Relaxed surfaces of NaAlS2 (R-3m)

Miller indices refer to the conventional cell with roughly a = 3.5 Å, c = 19.5 Å. A slab's termination, or an adsorbate's site, needn't be the most stable one. Unless it was free, the lattice is the bulk crystal's, which may come from another functional.

A (10-14) slab (6 Al, 6 Na and 12 S atoms), relaxed in r2SCAN+rVV10:
24
Lattice="3.5449 0 0 0 7.6835 0 0 0 28.1352" pbc="T T F"
S 0 4.991 7.322
Na 1.772 2.728 7.395
S 0 0.487 7.705
Al 1.772 6.473 7.834
Na 0 4.375 10.104
S 1.772 6.568 10.137
Al 0 0.581 10.151
S 1.772 2.216 10.287
S 0 0.562 12.599
Al 1.772 2.215 12.762
Na 1.772 6.035 12.816
S 0 3.866 12.917
S 1.772 2.182 15.218
Na 0 0.013 15.319
Al 0 3.833 15.373
S 1.772 5.486 15.536
S 0 3.832 17.848
Na 1.772 1.673 18.032
Al 1.772 5.467 17.984
S 0 7.164 17.998
Al 0 7.259 20.301
S 1.772 5.561 20.43
Na 0 3.32 20.74
S 1.772 1.057 20.814
